Relaxed structures: P21/c HfO2(111) on I4/mmm KrF2(101)

1 cell of HfO2(111) on 3 of KrF2(101), with [01-1] along [1-3-1]; the film is strained by −1.8% and −4.0% in the plane and +2.5% along its normal. The learned potential PET-MAD placed the film on the substrate, for up to three pairs of terminations. DFT then relaxed up to 6 Å on each side of the interface, with the rest of the substrate held and the rest of the film rigid, and the same atoms of each slab alone.

The interface (36 F, 28 Hf, 18 Kr and 56 O atoms), relaxed in r2SCAN+rVV10:
138
Lattice="6.021 3.8118 0 -6.021 3.8118 0 0 0 56" pbc="T T F"
F -2.024 2.047 7.215
F 1.99 2.047 7.215
F -0.017 5.858 7.215
Kr -4.031 4.322 8.339
Kr -0.017 4.322 8.339
Kr 3.997 4.322 8.339
F -4.027 2.774 9.457
F -0.013 2.774 9.457
F 4.001 2.774 9.457
F -0.008 0.578 10.999
F -2.015 4.39 10.999
F 1.999 4.39 10.999
Kr -2.013 2.866 12.146
Kr 2.001 2.866 12.146
Kr -0.006 6.678 12.146
F -2.007 1.352 13.3
F 2.007 1.352 13.3
F 0 5.164 13.3
F -4.014 2.913 14.694
F 0 2.913 14.694
F 4.014 2.913 14.694
Kr 0 1.283 15.703
Kr -2.007 5.095 15.703
Kr 2.007 5.095 15.703
F -2.007 3.465 16.712
F 2.007 3.465 16.712
F 0 7.277 16.712
F -4.014 5.026 18.106
F 0 5.027 18.106
F 4.014 5.027 18.106
Kr -4.014 3.397 19.116
Kr 0 3.397 19.116
Kr 4.014 3.397 19.116
F 0 1.767 20.125
F -2.007 5.579 20.125
F 2.007 5.579 20.125
F -2.007 3.328 21.519
F 2.007 3.328 21.519
F 0 7.14 21.519
Kr -2.092 1.73 22.55
Kr 2.104 1.74 22.57
Kr 0.001 5.56 22.58
F 3.826 3.946 23.566
F -3.744 3.97 23.617
F -0.029 3.96 23.614
F 0.084 0.922 24.917
F -1.768 5.755 25.045
F 1.921 6.072 25.02
Kr 1.842 3.977 26.07
Kr -2.147 4.375 26.225
Kr -0.435 0.657 26.748
F -2.568 2.953 27.541
F 0.097 5.68 28.192
F 3.36 2.344 28.441
O -0.905 0.621 28.655
O 2.514 5.102 29.136
O -4.27 4.275 29.283
O -0.696 3.389 29.409
Hf -2.751 3.075 29.785
Hf 0.554 4.964 29.938
Hf 0.326 1.659 29.98
Hf 3.626 3.536 29.957
O 1.683 3.126 30.502
O -0.88 6.2 30.731
O -1.563 1.489 30.934
O 1.752 6.144 31.227
O -2.626 4.212 31.538
O 0.726 1.215 31.952
O 0.037 4.178 32.088
O 3.473 3.391 32.302
Hf -1.429 5.4 32.689
Hf 1.504 3.015 32.794
Hf -4.096 3.464 32.901
Hf -1.17 1.047 32.982
O -0.063 6.884 33.404
O -2.642 2.273 33.611
O -3.319 5.248 33.797
O 0.04 2.221 34.149
O 1.614 4.167 34.453
O -1.029 4.95 34.779
O 4.309 4.118 34.971
O -4.289 3.312 35.186
Hf 2.82 5.327 35.601
Hf -0.255 6.732 35.668
Hf 0.152 3.397 35.799
Hf -2.924 4.801 35.865
O -1.835 3.004 36.278
O 1.606 2.196 36.493
O 0.926 5.18 36.687
O -1.718 5.961 37.014
O -0.165 0.278 37.334
O 3.213 4.873 37.66
O -3.491 4.041 37.852
O -0.047 3.235 38.067
Hf 1.041 1.438 38.482
Hf -2.034 2.843 38.548
Hf 4.394 3.32 38.68
Hf 1.318 4.724 38.746
O 2.407 2.926 39.158
O -0.173 5.931 39.374
O -0.853 1.291 39.568
O 2.524 5.884 39.895
O -1.944 4.013 40.214
O 1.434 0.984 40.541
O 0.751 3.964 40.732
O 4.195 3.158 40.947
Hf 2.208 2.766 41.429
Hf -0.738 5.172 41.362
Hf -0.461 0.835 41.627
Hf -3.406 3.243 41.56
O 0.627 6.661 42.039
O -1.952 2.042 42.254
O -2.632 5.025 42.448
O 0.744 1.995 42.775
O 2.305 3.918 43.107
O -0.336 4.707 43.428
O 5.031 3.912 43.605
O -3.586 3.072 43.843
Hf 3.515 5.084 44.224
Hf 0.443 6.497 44.305
Hf 0.831 3.163 44.454
Hf -2.216 4.56 44.541
O -1.155 2.769 44.93
O 2.23 1.891 45.149
O 1.634 4.916 45.349
O -1.073 5.835 45.583
O -5.33 3.682 46.046
O 3.954 4.604 46.245
O -2.592 3.979 46.66
O 0.625 2.988 46.751
Hf 1.75 1.261 47.109
Hf -1.369 2.429 47.19
Hf 2.001 4.556 47.417
Hf -0.872 6.799 47.368
O 3.04 2.769 47.92
O 0.295 5.398 48.088
O -0.072 0.939 48.163
O -2.838 1.96 48.429

The strained slab of P21/c HfO2(111) alone (28 Hf and 56 O atoms), relaxed in r2SCAN+rVV10:
84
Lattice="6.021 3.8118 0 -6.021 3.8118 0 0 0 33.6" pbc="T T F"
O 5.224 4.167 6.998
O 2.453 5.191 7.263
O -3.925 4.544 7.351
O -0.662 3.363 7.511
Hf 0.379 1.574 8.006
Hf -2.762 3.141 8.059
Hf 3.75 3.698 8.228
Hf 0.63 4.866 8.313
O 1.756 3.138 8.674
O -1.034 5.971 8.773
O -1.564 1.522 9.173
O 1.705 6.236 9.387
O -2.567 4.111 9.837
O 0.752 1.202 10.068
O 0.143 4.225 10.272
O 3.538 3.362 10.486
Hf -1.42 5.378 10.883
Hf 1.555 2.965 10.964
Hf -4.076 3.437 11.117
Hf -1.128 1.043 11.192
O -0.047 6.863 11.575
O -2.638 2.219 11.814
O -3.301 5.234 11.992
O 0.084 2.202 12.314
O 1.64 4.129 12.642
O -1.003 4.911 12.968
O 4.335 4.079 13.16
O -4.263 3.274 13.375
Hf 2.846 5.288 13.79
Hf -0.229 6.693 13.856
Hf 0.178 3.358 13.988
Hf -2.898 4.762 14.054
O -1.809 2.965 14.466
O 1.632 2.157 14.682
O 0.952 5.141 14.876
O -1.692 5.922 15.203
O -0.139 0.24 15.522
O 3.239 4.834 15.849
O -3.465 4.002 16.04
O -0.021 3.196 16.256
Hf 1.067 1.399 16.67
Hf -2.008 2.804 16.737
Hf 4.419 3.281 16.869
Hf 1.344 4.685 16.935
O 2.432 2.888 17.347
O -0.147 5.892 17.562
O -0.827 1.252 17.756
O 2.55 5.845 18.083
O -1.918 3.974 18.403
O 1.46 0.945 18.729
O 0.777 3.925 18.921
O 4.221 3.119 19.136
Hf 2.233 2.727 19.617
Hf -0.713 5.134 19.551
Hf -3.381 3.204 19.749
Hf -0.435 0.796 19.815
O 0.653 6.622 20.227
O -1.926 2.003 20.443
O -2.607 4.987 20.637
O 0.77 1.956 20.964
O 2.331 3.879 21.295
O -0.31 4.668 21.616
O 5.057 3.873 21.794
O -3.561 3.033 22.032
Hf 3.541 5.045 22.413
Hf 0.469 6.459 22.493
Hf 0.857 3.124 22.643
Hf -2.19 4.521 22.73
O -1.129 2.73 23.119
O 2.256 1.852 23.337
O 1.659 4.877 23.537
O -1.047 5.796 23.771
O -5.304 3.644 24.235
O 3.98 4.565 24.433
O -2.566 3.94 24.849
O 0.651 2.949 24.939
Hf 1.776 1.222 25.297
Hf -1.344 2.39 25.379
Hf 2.027 4.518 25.606
Hf -0.846 6.76 25.557
O 3.066 2.73 26.108
O 0.321 5.359 26.276
O -0.046 0.901 26.351
O -2.812 1.922 26.618
